Relaxed structures: C2/m MgV2O6(001) on P42/mnm SnO2(100)

4 cells of MgV2O6(001) on 4 of SnO2(100), with [110] along [010]; the film is strained by −1.3% and −3.8% in the plane and +3.2% along its normal. The learned potential PET-MAD placed the film on the substrate, for up to three pairs of terminations. DFT then relaxed up to 6 Å on each side of the interface, with the rest of the substrate held and the rest of the film rigid, and the same atoms of each slab alone.

The interface (12 Mg, 136 O, 32 Sn and 24 V atoms), relaxed in r2SCAN+rVV10:
204
Lattice="0 4.7519 0 -12.8193 0 0 0 0 51.2" pbc="T T F"
O -9.615 1.725 6.569
O -6.411 1.725 6.569
O -3.206 1.725 6.569
O -0.001 1.725 6.569
Sn -11.218 2.321 7.604
Sn -8.013 2.321 7.604
Sn -4.808 2.321 7.604
Sn -1.603 2.321 7.604
O -9.614 3.425 8.463
O -6.41 3.425 8.463
O -3.205 3.425 8.463
O 0 3.425 8.463
O -11.218 0.973 9.121
O -8.013 0.973 9.121
O -4.809 0.973 9.121
O -1.604 0.973 9.121
Sn -9.616 0.005 10.005
Sn -6.411 0.005 10.005
Sn -3.206 0.005 10.005
Sn -0.001 0.005 10.005
O -11.218 3.822 10.913
O -8.013 3.822 10.913
O -4.809 3.822 10.913
O -1.604 3.822 10.913
O -9.614 1.451 11.465
O -6.41 1.451 11.465
O -3.205 1.451 11.465
O 0 1.451 11.465
Sn -11.217 2.376 12.377
Sn -8.012 2.376 12.377
Sn -4.807 2.376 12.377
Sn -1.602 2.376 12.377
O -9.614 3.3 13.301
O -6.41 3.3 13.301
O -3.205 3.3 13.301
O 0 3.3 13.301
O -11.217 0.923 13.83
O -8.012 0.923 13.83
O -4.807 0.923 13.83
O -1.602 0.923 13.83
Sn -9.614 0 14.753
Sn -6.41 0 14.753
Sn -3.205 0 14.753
Sn 0 0 14.753
O -11.217 3.828 15.677
O -8.012 3.828 15.677
O -4.807 3.828 15.677
O -1.602 3.828 15.677
O -9.614 1.452 16.206
O -6.41 1.452 16.206
O -3.205 1.452 16.206
O 0 1.452 16.206
Sn -11.217 2.376 17.129
Sn -8.012 2.376 17.129
Sn -4.807 2.376 17.129
Sn -1.602 2.376 17.129
O -9.614 3.3 18.053
O -6.41 3.3 18.053
O -3.205 3.3 18.053
O 0 3.3 18.053
O -11.217 0.923 18.582
O -8.012 0.923 18.582
O -4.807 0.923 18.582
O -1.602 0.923 18.582
Sn -9.614 0 19.505
Sn -6.41 0 19.505
Sn -3.205 0 19.505
Sn 0 0 19.505
O -11.21 3.824 20.412
O -8.019 3.817 20.424
O -4.816 3.816 20.414
O -1.594 3.823 20.392
O -9.606 1.429 21.005
O -6.425 1.431 20.989
O -3.222 1.437 20.95
O -12.796 1.45 20.953
Sn -1.598 2.387 21.829
Sn -11.208 2.399 21.879
Sn -8.017 2.377 21.908
Sn -4.814 2.37 21.884
O -3.193 3.349 22.685
O -12.81 3.332 22.752
O -9.618 3.341 22.811
O -6.428 3.343 22.76
O -1.621 0.993 23.278
O -11.214 0.953 23.36
O -4.834 1.036 23.443
O -7.969 1.015 23.497
Sn -0.016 0.019 24.211
Sn -3.173 4.724 24.181
Sn -9.634 0.053 24.291
Sn -6.392 4.641 24.306
O -4.713 3.772 25.041
O -11.259 3.773 25.188
O -8.139 3.8 25.186
O -1.571 3.998 25.182
O -0.116 1.469 25.73
O -9.928 1.364 25.915
O -3.19 0.858 26.175
O -6.344 0.09 26.436
V -10.847 2.621 26.578
V -1.318 0.777 26.806
V -4.535 4.688 26.974
V -7.749 3.77 27.119
O -7.137 2.315 27.44
O -9.652 3.675 27.377
O -3.95 3.286 27.512
O -0.52 4.3 27.519
O -11.644 2.188 27.946
O -1.683 1.778 28.136
O -4.764 0.814 28.405
O -7.701 4.543 28.614
Mg -0.376 3.086 29.024
Mg -3.461 2.253 29.131
Mg -6.579 1.33 29.21
Mg -9.672 4.732 29.23
O -11.649 0.179 29.86
O -8.679 1.697 29.863
O -5.393 2.845 29.91
O -2.179 3.828 29.876
O -12.617 2.478 30.814
O -3.027 1.377 30.897
O -6.258 0.314 31.001
O -9.435 3.872 31.026
V -12.026 0.995 31.267
V -2.44 4.638 31.312
V -8.885 2.348 31.387
V -5.675 3.564 31.384
O -0.781 0.326 31.938
O -10.395 1.514 31.938
O -7.191 2.702 31.938
O -3.986 3.89 31.938
O -8.284 0.77 32.688
O -5.079 1.958 32.688
O -1.874 3.146 32.688
O -11.489 4.334 32.688
V -6.604 1.154 33.27
V -3.399 2.342 33.27
V -0.194 3.53 33.27
V -9.808 4.718 33.27
O -2.838 0.826 33.662
O -12.453 2.014 33.662
O -9.248 3.202 33.662
O -6.043 4.39 33.662
O -10.081 0.71 34.749
O -6.876 1.898 34.749
O -3.671 3.086 34.749
O -0.467 4.274 34.749
Mg -12.083 1.134 35.448
Mg -8.878 2.322 35.448
Mg -5.673 3.51 35.448
Mg -2.468 4.698 35.448
O -4.473 0.372 36.148
O -1.268 1.56 36.148
O -10.882 2.748 36.148
O -7.678 3.936 36.148
O -11.717 0.255 37.236
O -8.512 1.443 37.236
O -5.308 2.631 37.236
O -2.103 3.819 37.236
V -4.745 1.115 37.627
V -1.54 2.303 37.627
V -11.155 3.491 37.627
V -7.95 4.679 37.627
O -6.269 0.31 38.209
O -3.064 1.498 38.209
O -12.678 2.686 38.209
O -9.473 3.874 38.209
O -0.952 0.754 38.959
O -10.567 1.942 38.959
O -7.362 3.13 38.959
O -4.157 4.318 38.959
V -12.102 1.164 39.557
V -8.897 2.352 39.557
V -5.692 3.54 39.557
V -2.487 4.728 39.557
O -8.318 0.849 39.95
O -5.113 2.037 39.95
O -1.908 3.225 39.95
O -11.523 4.413 39.95
O -2.772 0.722 41.02
O -12.386 1.91 41.02
O -9.181 3.098 41.02
O -5.977 4.286 41.02
Mg -4.771 1.166 41.742
Mg -1.567 2.354 41.742
Mg -11.181 3.542 41.742
Mg -7.976 4.73 41.742
O -9.947 0.365 42.513
O -6.742 1.553 42.513
O -3.537 2.741 42.513
O -0.333 3.929 42.513
O -4.395 0.249 43.495
O -1.19 1.437 43.495
O -10.805 2.625 43.495
O -7.6 3.813 43.495
V -10.255 1.17 43.949
V -7.05 2.358 43.949
V -3.845 3.546 43.949
V -0.64 4.734 43.949
O -11.778 0.354 44.622
O -8.573 1.542 44.622
O -5.369 2.73 44.622
O -2.164 3.918 44.622

The strained slab of C2/m MgV2O6(001) alone (12 Mg, 72 O and 24 V atoms), relaxed in r2SCAN+rVV10:
108
Lattice="0 4.7519 0 -12.8193 0 0 0 0 32" pbc="T T F"
O -2.787 0.743 6.846
O -12.401 1.931 6.846
O -9.196 3.119 6.846
O -5.992 4.307 6.846
V -1.099 1.101 7.511
V -10.713 2.289 7.511
V -7.508 3.477 7.511
V -4.303 4.665 7.511
O -10.161 0.829 7.954
O -6.956 2.017 7.954
O -3.751 3.205 7.954
O -0.546 4.393 7.954
O -4.606 0.704 8.956
O -1.401 1.892 8.956
O -11.015 3.08 8.956
O -7.81 4.268 8.956
Mg -6.584 1.101 9.709
Mg -3.379 2.289 9.709
Mg -0.174 3.477 9.709
Mg -9.789 4.665 9.709
O -11.788 0.361 10.428
O -8.583 1.549 10.428
O -5.378 2.737 10.428
O -2.174 3.925 10.428
O -6.243 0.237 11.497
O -3.038 1.425 11.497
O -12.653 2.613 11.497
O -9.448 3.801 11.497
V -12.073 1.111 11.892
V -8.868 2.299 11.891
V -5.663 3.487 11.891
V -2.459 4.675 11.891
O -0.787 0.327 12.49
O -10.401 1.515 12.49
O -7.197 2.703 12.49
O -3.992 3.891 12.49
O -8.29 0.771 13.241
O -5.085 1.959 13.241
O -1.88 3.147 13.241
O -11.495 4.335 13.241
V -6.61 1.156 13.823
V -3.405 2.344 13.823
V -0.2 3.532 13.823
V -9.814 4.72 13.823
O -2.844 0.827 14.214
O -12.459 2.015 14.214
O -9.254 3.203 14.214
O -6.049 4.391 14.214
O -10.087 0.711 15.302
O -6.882 1.899 15.302
O -3.678 3.087 15.302
O -0.473 4.275 15.302
Mg -12.089 1.136 16
Mg -8.884 2.324 16
Mg -5.679 3.512 16
Mg -2.474 4.7 16
O -4.479 0.373 16.7
O -1.274 1.561 16.7
O -10.888 2.749 16.7
O -7.684 3.937 16.7
O -11.723 0.257 17.789
O -8.518 1.444 17.789
O -5.314 2.632 17.789
O -2.109 3.821 17.789
V -4.751 1.116 18.179
V -1.546 2.304 18.179
V -11.161 3.492 18.179
V -7.956 4.68 18.179
O -6.275 0.311 18.761
O -3.07 1.499 18.761
O -12.684 2.687 18.761
O -9.479 3.875 18.761
O -0.958 0.755 19.512
O -10.573 1.943 19.512
O -7.368 3.131 19.512
O -4.163 4.319 19.512
V -12.108 1.165 20.109
V -8.903 2.353 20.109
V -5.698 3.541 20.109
V -2.493 4.729 20.109
O -8.324 0.85 20.502
O -5.119 2.038 20.502
O -1.914 3.226 20.502
O -11.529 4.414 20.502
O -2.778 0.723 21.573
O -12.392 1.911 21.573
O -9.187 3.099 21.573
O -5.983 4.287 21.573
Mg -4.777 1.168 22.295
Mg -1.573 2.356 22.295
Mg -11.187 3.543 22.295
Mg -7.982 4.731 22.295
O -9.953 0.366 23.066
O -6.748 1.554 23.066
O -3.543 2.743 23.066
O -0.339 3.93 23.066
O -4.401 0.251 24.048
O -1.196 1.439 24.048
O -10.811 2.627 24.048
O -7.606 3.815 24.048
V -10.261 1.171 24.501
V -7.056 2.359 24.501
V -3.851 3.547 24.501
V -0.646 4.735 24.501
O -11.784 0.356 25.174
O -8.579 1.544 25.174
O -5.375 2.732 25.174
O -2.17 3.92 25.174
